Relaxed structures from a DFT study of As on Se's site in Zn4SeS3 (P-43m)

They can include metastable forms and reference structures, such as a clean host or a free molecule. Learned potentials proposed many of the starting structures, and made any amorphous part.

A periodic cell (1 As, 36 S, 11 Se and 48 Zn atoms, charge +3), relaxed in r2SCAN:
96
Lattice="5.4591 10.9182 5.4591 5.4591 5.4591 -10.9182 -5.4591 10.9182 -5.4591" pbc="T T T"
S 2.687 10.971 -13.649
Zn 4.041 12.337 -12.278
Zn 1.342 14.961 -12.276
Zn 4.063 23.28 -12.263
Se -0.026 10.939 -10.891
Se 5.419 10.883 -10.898
S -2.726 13.62 -10.892
S 2.705 13.653 -10.906
Se 5.468 16.343 -10.898
Se -0.014 16.37 -10.878
S 2.734 19.051 -10.914
Se 5.432 21.827 -10.907
As 4.617 6.366 -10.359
Zn 3.959 9.543 -9.568
Zn 1.416 12.322 -9.501
Zn 6.811 12.337 -9.519
Zn -1.412 14.954 -9.489
Zn 4.031 14.981 -9.51
Zn 1.357 17.78 -9.472
Zn 4.033 20.419 -9.514
Zn 6.767 23.285 -9.523
S 5.241 7.688 -8.559
S 2.709 10.873 -8.178
S -2.753 10.966 -8.159
S 0.014 13.638 -8.187
S 5.442 13.656 -8.184
S 2.71 16.378 -8.192
S 5.416 19.049 -8.199
S 2.72 21.834 -8.192
S 5.39 24.663 -8.221
Zn 6.555 20.678 -7.139
Zn 4.039 12.327 -6.883
Zn 1.405 14.977 -6.855
Zn 1.382 20.445 -6.867
Zn 4.032 23.262 -6.888
Zn 1.369 9.491 -6.833
Zn -1.325 12.305 -6.849
Zn 6.817 14.96 -6.819
Zn 3.994 17.761 -6.825
Zn 3.884 6.684 -6.74
Zn 7.197 9.834 -6.55
Se 5.427 10.926 -5.457
S 2.711 13.625 -5.469
S -2.655 13.711 -5.499
Se 5.386 16.347 -5.455
Se 0.004 16.402 -5.483
Se -0.077 5.502 -5.415
S -2.775 8.224 -5.423
S 2.712 8.189 -5.449
Se 0.008 10.907 -5.432
S 8.182 13.695 -5.42
S 2.701 19.133 -5.448
S 8.262 18.709 -5.29
Zn 1.389 17.767 -4.073
Zn 4.018 20.448 -4.069
Zn 1.386 6.851 -4.044
Zn -1.347 9.492 -4.05
Zn 4.038 9.5 -4.042
Zn 1.415 12.309 -4.05
Zn 6.833 12.343 -4.021
Zn -1.315 15.031 -4.044
Zn 4.005 14.952 -4.047
Zn -3.565 12.526 -3.856
Zn 9.294 15.087 -3.905
Zn 6.629 17.633 -3.874
S 0.061 2.862 -2.859
S 2.727 5.461 -2.729
S -0.012 8.159 -2.706
S 5.439 8.204 -2.723
S -2.681 10.853 -2.681
S 2.707 10.892 -2.727
S 0 13.639 -2.733
S 5.382 13.611 -2.713
S 2.694 16.38 -2.721
S -0.036 19.123 -2.725
S 5.371 19.141 -2.689
S 7.915 16.29 -2.507
Zn 1.625 20.206 -1.646
Zn 1.401 4.111 -1.392
Zn 4.04 6.867 -1.414
Zn 1.386 9.5 -1.408
Zn -1.323 12.3 -1.377
Zn 4.01 12.284 -1.393
Zn 1.378 14.978 -1.401
Zn 4.004 17.764 -1.38
Zn 6.668 14.839 -1.231
S 2.7 8.164 -0.004
Se 5.437 10.908 -0.004
S 2.696 13.643 0.004
Zn 4.035 9.501 1.341
Zn 6.855 12.293 1.349
Zn 1.397 12.297 1.378
Zn 3.958 15.036 1.35
S 2.757 5.51 2.71
S 2.737 10.885 2.736
Zn 4.098 12.446 3.631

A periodic cell (1 As, 36 S, 11 Se and 48 Zn atoms, atomic moments summing to 0.6 μB), relaxed in r2SCAN:
96
Lattice="5.4591 10.9182 5.4591 5.4591 5.4591 -10.9182 -5.4591 10.9182 -5.4591" pbc="T T T"
Zn 1.407 17.664 -14.935
S -0.007 13.677 -13.656
Zn 1.399 14.977 -12.31
Se 0.009 10.929 -10.926
Se 5.463 10.908 -10.912
S 2.725 13.635 -10.921
Se 0.008 16.385 -10.907
S 2.735 19.122 -10.914
Zn 4.057 9.49 -9.538
Zn 1.41 12.312 -9.506
Zn -1.4 14.974 -9.529
Zn 4.046 14.969 -9.532
Zn 1.415 17.783 -9.509
Zn 6.832 17.792 -9.541
Zn 4.059 20.465 -9.514
S 5.465 8.172 -8.196
S -2.679 10.932 -8.225
S 2.729 10.895 -8.191
S 5.445 13.638 -8.195
S 0.003 13.651 -8.188
S 2.731 16.372 -8.19
S 5.449 19.118 -8.199
S 2.731 21.856 -8.177
S 2.695 5.491 -8.138
Zn 1.387 9.513 -6.859
Zn 6.853 9.515 -6.871
Zn 4.046 12.304 -6.866
Zn 1.394 14.983 -6.86
Zn 6.842 14.972 -6.875
Zn 9.482 17.675 -6.87
Zn 4.058 17.775 -6.875
Zn 1.389 20.443 -6.864
Zn 6.854 20.445 -6.874
Zn 4.067 23.258 -6.854
Zn 4.067 6.877 -6.836
Zn -1.387 12.321 -6.847
Se 5.47 10.93 -5.459
S 2.724 13.645 -5.465
S 8.208 13.689 -5.455
Se -0.007 16.376 -5.451
Se 5.459 16.383 -5.461
S 2.727 19.105 -5.476
S 8.181 19.102 -5.487
Se 0 5.458 -5.44
S 2.728 8.2 -5.443
Se 0.009 10.922 -5.448
S -2.76 13.608 -5.442
Zn -1.399 9.509 -4.069
Zn 4.061 9.532 -4.056
Zn 6.876 12.339 -4.054
Zn -1.423 14.964 -4.065
Zn 4.05 14.98 -4.071
Zn 1.408 17.787 -4.05
Zn 6.862 17.792 -4.062
Zn 4.072 20.423 -4.088
Zn 1.412 6.853 -4.044
Zn 1.407 12.322 -4.043
Zn 9.494 15.072 -4.018
S 2.725 5.432 -2.724
S -2.736 5.471 -2.735
S -0.005 8.178 -2.732
S 5.453 8.186 -2.731
S -2.681 10.899 -2.682
S 2.729 10.92 -2.719
S 5.449 13.649 -2.732
S 0.002 13.661 -2.723
S -2.719 16.386 -2.718
S 2.74 16.389 -2.728
S 0.014 19.128 -2.737
S 5.453 19.107 -2.735
Zn 1.379 4.028 -1.395
Zn -1.394 6.845 -1.395
Zn 4.051 6.843 -1.408
Zn 1.387 9.51 -1.413
Zn -1.376 12.33 -1.374
Zn 4.053 12.318 -1.39
Zn 1.402 15.002 -1.4
Zn 6.833 14.966 -1.384
Zn -1.38 17.81 -1.398
Zn 4.064 17.785 -1.385
Zn 1.423 20.519 -1.423
S 2.721 8.18 -0.013
Se -0.001 10.907 0
Se 5.461 10.926 0.006
S 2.72 13.658 -0.003
S 8.179 13.651 0.001
Se 0.005 16.398 0.005
S 2.729 19.121 -0.016
Zn 1.406 6.853 1.406
Zn 4.051 9.507 1.384
Zn 6.865 12.32 1.418
Zn 4.049 14.974 1.41
Zn 1.405 17.809 1.394
S 2.681 10.903 2.679
S 5.434 13.626 2.74
As 5.462 10.911 5.424

A periodic cell (1 As, 36 S, 11 Se and 48 Zn atoms, charge +2, atomic moments summing to 0.6 μB), relaxed in r2SCAN:
96
Lattice="5.4591 10.9182 5.4591 5.4591 5.4591 -10.9182 -5.4591 10.9182 -5.4591" pbc="T T T"
Zn 1.369 14.937 -12.298
Zn 4.084 23.248 -12.292
Se -0.044 16.368 -10.956
Se 5.436 10.855 -10.899
S 2.727 13.616 -10.938
S 2.733 19.042 -10.92
Se 5.434 21.809 -10.916
As 5.173 6.019 -10.363
Zn 3.89 9.476 -9.65
Zn 1.405 12.288 -9.552
Zn 6.81 12.316 -9.533
Zn -1.423 14.954 -9.537
Zn 4.033 14.963 -9.532
Zn 1.337 17.746 -9.51
Zn 6.841 17.754 -9.495
Zn 4.027 20.419 -9.512
Zn 6.796 23.214 -9.507
S 5.171 7.674 -8.732
S 2.714 10.87 -8.213
S -2.744 10.953 -8.172
S 0.018 13.64 -8.238
S 5.433 13.635 -8.2
S 2.699 16.364 -8.218
S 5.398 19.085 -8.214
S 2.685 21.833 -8.212
S 8.14 21.842 -8.189
S 5.402 24.585 -8.202
S 8.182 16.369 -8.141
Zn 3.923 6.726 -6.897
Zn 1.39 9.491 -6.879
Zn -1.307 12.316 -6.893
Zn 4.024 12.308 -6.907
Zn 1.389 14.963 -6.88
Zn 6.797 14.982 -6.862
Zn 4.005 17.769 -6.876
Zn 1.371 20.429 -6.865
Zn 6.699 20.508 -6.935
Zn 3.962 23.253 -6.855
Zn 9.334 17.856 -6.797
Zn 7.181 9.773 -6.613
S 2.728 8.15 -5.506
Se 0.003 10.877 -5.467
Se 5.41 10.874 -5.503
S 2.697 13.607 -5.486
S -2.636 13.669 -5.512
S 8.156 13.652 -5.471
Se 5.37 16.345 -5.479
Se 0.017 16.384 -5.463
S 2.706 19.116 -5.463
S 7.925 19.16 -5.517
Se 5.376 21.885 -5.47
S -2.745 8.177 -5.406
Zn -3.545 12.073 -4.206
Zn 1.417 6.811 -4.082
Zn 4.036 9.465 -4.062
Zn 1.397 12.278 -4.071
Zn 6.792 12.3 -4.058
Zn 3.988 14.942 -4.074
Zn -1.327 14.969 -4.057
Zn 1.414 17.769 -4.056
Zn 6.698 17.778 -4.085
Zn 4.039 20.433 -4.076
Zn -1.305 9.449 -4.035
Zn 9.323 14.914 -3.945
S 2.707 10.866 -2.751
S -2.687 16.4 -2.771
S 2.73 5.429 -2.731
S 0.036 8.11 -2.722
S 5.434 8.171 -2.73
S 0.021 13.623 -2.726
S 5.369 13.593 -2.747
S 7.967 16.323 -2.723
S 2.704 16.364 -2.711
S -0.011 19.141 -2.704
S 5.386 19.111 -2.704
S -2.594 10.806 -2.635
Zn 1.65 20.221 -1.594
Zn 1.375 4.044 -1.419
Zn -1.399 6.813 -1.398
Zn 4.039 6.841 -1.393
Zn 1.4 9.472 -1.402
Zn -1.312 12.298 -1.369
Zn 3.994 12.26 -1.398
Zn 6.711 14.886 -1.371
Zn 1.398 14.95 -1.38
Zn 4.04 17.735 -1.379
S 2.72 8.161 0.019
Se 0.031 10.873 0.022
Se 5.428 10.902 0
S 2.707 13.611 0.022
S 8.107 13.643 0.016
Se 5.411 16.342 0.038
Zn 4.024 9.528 1.393
Zn 6.785 12.301 1.412
Zn 4.001 14.941 1.438
S 5.402 13.601 2.789

A periodic cell (1 As, 18 S, 5 Se and 24 Zn atoms, charge +2, atomic moments summing to 0.6 μB), relaxed in r2SCAN:
48
Lattice="-5.4591 -5.4591 5.4591 -5.4591 5.4591 5.4591 -5.4591 0 -10.9182" pbc="T T T"
Zn -6.924 -1.482 -9.007
S -8.273 0.029 -8.07
Zn -6.866 1.388 -6.767
Zn -9.51 3.868 -6.821
Zn -9.592 -1.397 -6.721
S -8.222 -2.755 -5.409
Se -10.973 0.034 -5.385
Se -5.466 -0.026 -5.437
S -8.177 2.695 -5.374
Zn -6.825 -1.415 -4.009
Zn -9.489 1.346 -4.014
Zn -9.298 -3.851 -3.737
S -2.748 0.046 -2.906
S -10.977 -2.747 -2.704
S -8.177 -0.042 -2.702
S -5.451 2.721 -2.687
S -13.66 -0.062 -2.595
S -10.869 2.643 -2.604
Zn -4.045 -1.295 -1.544
Zn -6.841 -4.021 -1.36
Zn -9.542 -1.38 -1.379
Zn -6.827 1.348 -1.384
Zn -12.325 1.347 -1.276
Zn -9.491 4.036 -1.301
S -8.192 -2.702 -0.018
Se -5.432 -0.092 -0.016
S -8.152 2.679 0.005
Se -10.911 -0.029 0.061
Zn -9.569 -3.979 1.336
Zn -4.036 1.326 1.307
Zn -6.832 4.042 1.317
Zn -12.295 -1.423 1.449
Zn -6.875 -1.415 1.405
Zn -9.486 1.379 1.411
S -5.386 2.685 2.584
S -10.873 2.701 2.748
S -13.639 -0.037 2.788
S -8.149 0.015 2.755
S -5.511 -2.734 2.851
Zn -6.713 1.384 3.949
Zn -9.487 -1.397 4.039
Zn -7.037 -4.061 4.054
As -6.016 4.898 5.13
S -7.635 3.253 5.194
Se -10.86 0.035 5.435
S -8.208 -2.716 5.473
Zn -6.899 -1.404 6.873
Zn -9.847 1.07 7.281

A periodic cell (Zn4SeS3), relaxed in HSE06:
{"group": "P-43m", "cell": {"a": 5.459}, "sites": [["S", "3c", 0, 0.5, 0.5], ["Se", "1a", 0, 0, 0], ["Zn", "4e", 0.2564, 0.2564, 0.2564]]}

A periodic cell (1 As, 18 S, 5 Se and 24 Zn atoms, charge +2, net moment 1 μB), relaxed in HSE06:
48
Lattice="-5.4591 -5.4591 5.4591 -5.4591 5.4591 5.4591 -5.4591 0 -10.9182" pbc="T T T"
Zn -6.967 1.267 -6.872
Zn -9.628 -1.47 -6.746
S -8.003 -2.642 -5.543
Se -5.403 0.052 -5.516
S -8.16 2.719 -5.465
Se -10.968 -0.019 -5.382
As -11.189 -4.872 -4.829
Zn -8.957 -4.193 -4.253
Zn -6.727 -1.343 -4.068
Zn -9.542 1.413 -4.073
S -11.146 -3.266 -3.22
S -8.119 0.052 -2.799
S -10.888 2.843 -2.823
S -13.617 0.022 -2.709
S -2.756 -0.023 -2.707
Zn -14.756 -1.59 -1.595
Zn -12.189 1.453 -1.493
Zn -6.765 -4.032 -1.396
Zn -4.082 -1.398 -1.361
Zn -6.825 1.448 -1.396
Zn -9.48 4.079 -1.417
Zn -9.114 -1.118 -1.146
Se -10.889 0.002 -0.053
S -8.114 -2.759 0.031
Se -5.514 -0.023 0.012
S -8.178 2.751 -0.013
Zn -9.505 -4.055 1.401
Zn -12.218 -1.45 1.37
Zn -9.485 1.416 1.392
Zn -4.209 1.393 1.443
Zn -6.879 4.087 1.392
Zn -6.832 -1.416 1.481
Zn -1.619 -1.364 1.515
S -10.88 -2.743 2.717
S -8.182 0.016 2.741
S -10.873 2.739 2.716
S -5.49 -2.812 2.823
S -13.477 -0.06 2.758
S -2.966 -0.032 2.82
S -5.529 2.782 2.816
Zn -7.099 -3.948 4.022
Zn -9.577 -1.331 4.016
Zn -6.893 1.384 4.13
S -8.383 -2.713 5.473
Se -10.914 0.009 5.493
S -8.212 2.744 5.505
Zn -6.982 -1.433 6.786
Zn -9.54 1.398 6.882

A periodic cell (1 As, 18 S, 5 Se and 24 Zn atoms, charge +1, net moment 2 μB), relaxed in HSE06:
48
Lattice="-5.4591 -5.4591 5.4591 -5.4591 5.4591 5.4591 -5.4591 0 -10.9182" pbc="T T T"
Zn -6.841 1.379 -6.853
S -8.171 -2.731 -5.496
Se -10.913 0.023 -5.46
Se -5.446 -0.018 -5.465
S -8.155 2.732 -5.475
Zn -6.851 -1.39 -4.055
Zn -9.506 1.417 -4.075
Zn -9.367 -3.967 -3.975
S -10.915 -2.759 -2.76
S -13.584 0.017 -2.775
S -10.92 2.788 -2.787
S -8.198 0 -2.745
S -2.748 -0.021 -2.726
S -5.45 2.722 -2.717
Zn -6.851 -4.052 -1.4
Zn -14.849 -1.372 -1.443
Zn -9.504 -1.405 -1.405
Zn -4.099 -1.406 -1.393
Zn -12.274 1.414 -1.435
Zn -6.866 1.39 -1.399
Zn -9.513 4.049 -1.396
S -8.187 -2.741 0
Se -10.91 0 -0.026
Se -5.472 -0.003 0.018
S -8.182 2.732 0
Zn -9.533 -4.054 1.391
Zn -12.276 -1.414 1.384
Zn -6.873 -1.406 1.408
Zn -1.538 -1.374 1.449
Zn -9.512 1.393 1.39
Zn -4.103 1.409 1.425
Zn -6.854 4.056 1.396
S -13.63 -0.029 2.716
S -8.181 0.008 2.738
S -10.922 2.721 2.717
S -5.467 -2.774 2.762
S -2.784 0.02 2.773
S -5.452 2.775 2.77
Zn -7.017 -3.98 4
Zn -9.529 -1.378 4.051
Zn -4.097 -1.401 4.081
Zn -6.86 1.414 4.066
As -5.452 5.381 5.44
S -8.22 -2.723 5.489
Se -10.931 0 5.457
S -8.214 2.736 5.463
Zn -6.826 -1.399 6.826
Zn -9.528 1.378 6.855

A periodic cell (1 As, 18 S, 5 Se and 24 Zn atoms, charge -1), relaxed in HSE06:
48
Lattice="-5.4591 -5.4591 5.4591 -5.4591 5.4591 5.4591 -5.4591 0 -10.9182" pbc="T T T"
Zn -6.859 1.4 -6.881
S -8.18 -2.713 -5.454
Se -5.447 0.002 -5.475
S -8.176 2.715 -5.47
Zn -9.572 -4.098 -4.112
Zn -6.853 -1.391 -4.072
Zn -9.52 1.416 -4.065
S -10.91 -2.713 -2.722
S -5.459 -2.724 -2.73
S -13.639 -0.004 -2.734
S -8.185 0.003 -2.732
S -2.738 0.009 -2.744
S -10.924 2.713 -2.72
Zn -6.861 -4.058 -1.397
Zn -9.529 -1.387 -1.401
Zn -4.036 -1.402 -1.404
Zn -12.333 1.402 -1.4
Zn -6.855 1.405 -1.406
Zn -9.516 4.053 -1.423
S -8.188 -2.714 -0.002
Se -10.926 0.002 0.012
Se -5.45 0.004 -0.017
S -8.187 2.728 -0.003
Zn -1.353 -1.351 1.349
Zn -9.516 -4.057 1.392
Zn -12.342 -1.402 1.401
Zn -6.846 -1.386 1.396
Zn -9.52 1.405 1.4
Zn -4.044 1.404 1.396
Zn -6.86 4.054 1.418
S -10.916 -2.722 2.725
S -5.465 -2.713 2.716
S -13.637 0.01 2.738
S -8.191 0.004 2.727
S -2.738 -0.003 2.731
S -5.454 2.714 2.715
Zn -6.807 -4.101 4.107
Zn -9.521 -1.391 4.068
Zn -4.055 -1.401 4.054
Zn -6.857 1.415 4.063
Zn -4.108 4.106 4.107
S -8.196 -2.715 5.449
As -5.459 -5.458 5.456
Se -10.928 0.003 5.469
Se -5.457 0 5.456
S -8.201 2.715 5.465
Zn -6.862 -1.399 6.86
Zn -9.517 1.4 6.879

A periodic cell (1 As, 18 S, 5 Se and 24 Zn atoms, net moment 1 μB), relaxed in HSE06:
48
Lattice="-5.4591 -5.4591 5.4591 -5.4591 5.4591 5.4591 -5.4591 0 -10.9182" pbc="T T T"
Zn -6.855 1.42 -6.862
Zn -9.533 -1.423 -6.831
S -8.186 -2.746 -5.453
Se -5.473 -0.006 -5.477
S -8.183 2.757 -5.478
Zn -12.282 -1.418 -4.073
Zn -6.866 -1.397 -4.066
Zn -9.511 1.426 -4.085
Zn -9.497 -4.116 -4.02
S -13.586 0.017 -2.773
S -2.779 -0.03 -2.775
S -10.917 2.793 -2.787
S -10.894 -2.728 -2.721
S -5.469 -2.733 -2.737
S -8.192 0.015 -2.744
Zn -6.839 -4.053 -1.377
Zn -9.51 -1.383 -1.401
Zn -4.084 -1.404 -1.406
Zn -12.298 1.437 -1.426
Zn -6.856 1.393 -1.402
Zn -9.509 4.067 -1.404
S -8.184 -2.721 0.005
As -16.312 0.006 -0.007
Se -10.914 0.023 -0.016
Se -5.468 -0.015 0.012
S -8.189 2.722 -0.009
Zn -9.543 -4.053 1.371
Zn -12.305 -1.389 1.388
Zn -6.856 -1.418 1.429
Zn -1.486 -1.316 1.405
Zn -9.514 1.399 1.401
Zn -4.084 1.409 1.401
Zn -6.855 4.052 1.388
S -10.913 -2.729 2.727
S -8.181 0.004 2.739
S -5.46 2.743 2.724
S -5.471 -2.785 2.777
S -13.599 -0.01 2.767
S -2.781 0.022 2.767
Zn -6.953 -4.142 4.051
Zn -9.516 -1.399 4.06
Zn -6.848 1.415 4.06
S -8.191 -2.742 5.462
Se -10.899 0.002 5.472
Se -5.455 0.009 5.455
S -8.194 2.75 5.453
Zn -9.504 1.403 6.867
Zn -9.492 -1.331 9.474

A periodic cell (1 As, 18 S, 5 Se and 24 Zn atoms, charge +3), relaxed in HSE06:
48
Lattice="-5.4591 -5.4591 5.4591 -5.4591 5.4591 5.4591 -5.4591 0 -10.9182" pbc="T T T"
Zn -6.981 1.235 -6.762
Zn -9.65 -1.519 -6.665
S -8.077 -2.733 -5.473
Se -5.409 -0.001 -5.477
S -8.203 2.722 -5.439
Zn -6.747 -1.387 -4.053
Zn -9.591 1.415 -4.05
Zn -8.99 -3.893 -3.817
S -11.106 -3.232 -3.114
S -8.136 0.039 -2.817
S -2.698 -0.043 -2.767
S -10.939 2.839 -2.804
S -13.655 0.008 -2.681
Zn -12.217 1.435 -1.467
Zn -4.045 -1.406 -1.387
Zn -6.833 1.44 -1.442
Zn -9.518 4.04 -1.409
Zn -9.11 -1.112 -1.143
Se -10.889 -0.005 -0.06
Se -5.469 0.015 -0.068
S -8.101 -2.801 -0.031
S -8.181 2.715 -0.048
Zn -12.245 -1.438 1.331
Zn -6.821 -1.376 1.322
Zn -6.868 4.023 1.332
Zn -9.474 -4.083 1.359
Zn -9.487 1.418 1.368
Zn -1.603 -1.283 1.557
Zn -4.25 1.248 1.57
S -5.365 -2.657 2.607
S -10.874 -2.772 2.658
S -8.109 0.026 2.682
S -10.858 2.71 2.73
S -13.507 -0.101 2.773
S -5.533 2.75 2.778
S -2.974 -0.075 2.964
Zn -6.818 -3.961 3.632
Zn -9.676 -1.2 3.753
Zn -3.858 3.82 3.845
Zn -12.161 1.346 4.081
Zn -6.876 1.397 4.133
Se -10.799 -0.067 5.505
Se -5.542 -0.037 5.543
S -8.141 2.802 5.476
S -8.091 -3.123 5.635
As -6.311 -4.538 6.052
Zn -9.423 1.422 6.806
Zn -6.967 -1.387 6.855

A periodic cell (1 As, 18 S, 5 Se and 24 Zn atoms, charge +5), relaxed in HSE06:
48
Lattice="-5.4591 -5.4591 5.4591 -5.4591 5.4591 5.4591 -5.4591 0 -10.9182" pbc="T T T"
As -6.548 1.056 -9.801
Zn -9.773 -1.738 -6.558
Zn -6.865 1.395 -6.573
S -8.07 -2.745 -5.49
Se -5.404 -0.051 -5.476
S -8.246 2.773 -5.421
Zn -12.275 -1.148 -4.074
Zn -6.735 -1.4 -4.025
Zn -9.49 1.366 -4.028
Zn -8.988 -3.824 -3.757
S -11.034 -2.939 -2.921
S -2.75 -0.079 -2.806
S -8.12 -0.016 -2.794
S -5.441 2.661 -2.808
S -13.639 0.051 -2.705
S -10.854 2.701 -2.716
Zn -4.083 -1.413 -1.445
Zn -12.193 1.336 -1.385
Zn -6.848 1.428 -1.444
Zn -9.471 4.049 -1.394
Zn -9.109 -1.144 -1.115
Se -5.472 -0.021 -0.09
S -8.179 2.696 -0.053
S -8.087 -2.816 -0.001
Se -10.876 -0.068 -0.006
Zn -9.506 -4.085 1.331
Zn -6.806 -1.397 1.333
Zn -9.488 1.415 1.343
Zn -6.891 4.017 1.308
Zn -12.273 -1.432 1.376
Zn -4.34 1.396 1.376
S -8.115 -0.004 2.64
S -2.565 0.13 2.557
S -5.384 -2.755 2.653
S -10.867 2.678 2.712
S -5.512 2.775 2.748
S -13.546 -0.073 2.775
Zn -7.121 -3.842 3.559
Zn -9.779 -1.127 3.647
Zn -6.883 1.373 4.016
Zn -12.186 1.356 4.085
Se -5.398 0.062 5.397
S -8.201 2.697 5.387
Se -10.851 -0.101 5.466
S -7.96 -2.943 5.597
Zn -9.489 1.334 6.763
Zn -7.093 3.587 7.089
Zn -9.292 -1.619 9.263

A periodic cell (1 As, 18 S, 5 Se and 24 Zn atoms, charge +4, net moment 1 μB), relaxed in HSE06:
48
Lattice="-5.4591 -5.4591 5.4591 -5.4591 5.4591 5.4591 -5.4591 0 -10.9182" pbc="T T T"
Zn -9.62 -1.496 -6.714
Zn -6.999 1.246 -6.69
S -8.098 -2.722 -5.484
Se -5.423 -0.022 -5.483
S -8.222 2.742 -5.432
Zn -6.748 -1.397 -4.044
Zn -9.551 1.396 -4.044
Zn -8.966 -3.852 -3.783
S -11.079 -3.096 -2.978
S -2.766 -0.085 -2.817
S -8.125 0.027 -2.81
S -10.898 2.781 -2.76
S -13.662 0.045 -2.679
Zn -4.085 -1.417 -1.407
Zn -12.213 1.406 -1.412
Zn -6.841 1.446 -1.443
Zn -9.499 4.051 -1.396
Zn -9.101 -1.102 -1.125
Se -5.473 0.007 -0.075
S -8.18 2.715 -0.052
S -8.103 -2.791 -0.007
Se -10.882 -0.024 -0.03
Zn -9.519 -4.074 1.325
Zn -12.257 -1.435 1.344
Zn -6.801 -1.387 1.343
Zn -6.868 4.015 1.317
Zn -9.487 1.43 1.358
Zn -4.271 1.254 1.529
Zn -1.644 -1.554 1.64
S -10.884 -2.767 2.664
S -5.4 -2.723 2.681
S -8.105 0.032 2.664
S -10.876 2.692 2.722
S -13.522 -0.088 2.778
S -5.514 2.756 2.759
S -2.884 -0.06 2.857
Zn -7.108 -3.854 3.53
Zn -9.753 -1.107 3.682
Zn -3.848 3.83 3.831
Zn -12.189 1.363 4.093
Zn -6.875 1.402 4.096
S -8.171 2.776 5.447
Se -10.833 -0.065 5.492
Se -5.488 0.006 5.487
S -7.985 -3.067 5.625
As -6.297 -4.397 6.251
Zn -9.473 1.402 6.8
Zn -6.889 -1.254 6.887

A periodic cell (1 As, 18 S, 5 Se and 24 Zn atoms, charge +1), relaxed in HSE06:
48
Lattice="-5.4591 -5.4591 5.4591 -5.4591 5.4591 5.4591 -5.4591 0 -10.9182" pbc="T T T"
Zn -6.935 -1.344 -9.417
Zn -6.936 1.261 -6.942
S -8.043 -2.679 -5.526
Se -5.414 0.045 -5.517
S -8.15 2.701 -5.483
Se -10.973 -0.032 -5.398
As -11.182 -4.997 -4.987
Zn -9.039 -4.246 -4.239
Zn -6.746 -1.368 -4.09
Zn -9.544 1.401 -4.086
S -11.163 -3.314 -3.312
S -8.118 0.043 -2.803
S -10.871 2.76 -2.763
S -13.615 0.008 -2.726
S -2.74 0.012 -2.692
Zn -14.791 -1.523 -1.528
Zn -12.221 1.419 -1.47
Zn -6.774 -4.028 -1.397
Zn -4.045 -1.383 -1.354
Zn -6.82 1.446 -1.399
Zn -9.485 4.063 -1.414
Zn -9.14 -1.118 -1.161
S -8.133 -2.751 0.018
Se -10.893 -0.008 -0.03
Se -5.496 0 0.01
S -8.166 2.747 -0.002
Zn -9.497 -4.069 1.41
Zn -12.241 -1.465 1.369
Zn -9.49 1.427 1.399
Zn -4.163 1.417 1.442
Zn -6.884 4.104 1.418
Zn -6.831 -1.397 1.46
S -10.884 -2.741 2.712
S -8.182 0.031 2.734
S -10.872 2.753 2.725
S -5.506 -2.769 2.767
S -13.477 -0.071 2.77
S -2.94 -0.058 2.792
S -5.519 2.797 2.825
Zn -9.585 -1.314 4.014
Zn -6.964 -3.999 4.126
Zn -4.166 -1.476 4.136
Zn -6.893 1.399 4.135
S -8.403 -2.694 5.428
Se -10.923 0.024 5.496
S -8.187 2.757 5.521
Zn -6.977 -1.481 6.762
Zn -9.537 1.422 6.885

A periodic cell (1 As, 18 S, 5 Se and 24 Zn atoms, charge +2, net moment 3 μB), relaxed in HSE06:
48
Lattice="-5.4591 -5.4591 5.4591 -5.4591 5.4591 5.4591 -5.4591 0 -10.9182" pbc="T T T"
Zn -6.851 1.373 -6.843
S -8.195 -2.737 -5.489
Se -5.471 -0.008 -5.461
S -8.19 2.725 -5.447
Zn -9.525 1.363 -4.071
Zn -6.853 -1.393 -4.047
Zn -9.348 -3.894 -3.891
S -10.942 -2.741 -2.732
S -8.203 -0.01 -2.744
S -2.738 -0.031 -2.735
S -10.906 2.723 -2.74
S -5.477 2.709 -2.737
Zn -6.847 -4.06 -1.396
Zn -9.501 -1.395 -1.387
Zn -4.117 -1.404 -1.416
Zn -12.3 1.374 -1.391
Zn -6.877 1.387 -1.406
Zn -9.525 4.062 -1.376
S -8.205 -2.765 -0.011
Se -10.911 -0.004 -0.011
Se -5.479 -0.017 -0.003
S -8.204 2.718 -0.015
Zn -9.549 -4.061 1.387
Zn -12.286 -1.395 1.395
Zn -6.9 -1.402 1.367
Zn -9.514 1.388 1.396
Zn -4.103 1.38 1.37
Zn -6.88 4.053 1.356
Zn -1.59 -1.585 1.573
S -5.453 -2.732 2.72
S -13.656 -0.023 2.722
S -8.194 -0.022 2.73
S -2.752 0.011 2.721
S -10.931 2.708 2.71
S -5.489 2.733 2.725
Zn -7.053 -3.888 3.871
Zn -3.882 3.875 3.871
Zn -9.55 -1.402 4.028
Zn -6.88 1.372 4.046
Zn -4.092 -1.392 4.073
As -5.47 -5.453 5.449
Se -10.927 -0.021 5.448
Se -5.476 0.003 5.445
S -8.205 2.734 5.434
S -8.2 -2.731 5.473
Zn -6.843 -1.394 6.832
Zn -9.554 1.381 6.821
S -8.195 0.015 8.166

A periodic cell (Zn4SeS3), relaxed in DD-RSH-CAM:
{"group": "P-43m", "cell": {"a": 5.459}, "sites": [["S", "3c", 0, 0.5, 0.5], ["Se", "1a", 0, 0, 0], ["Zn", "4e", 0.2564, 0.2564, 0.2564]]}
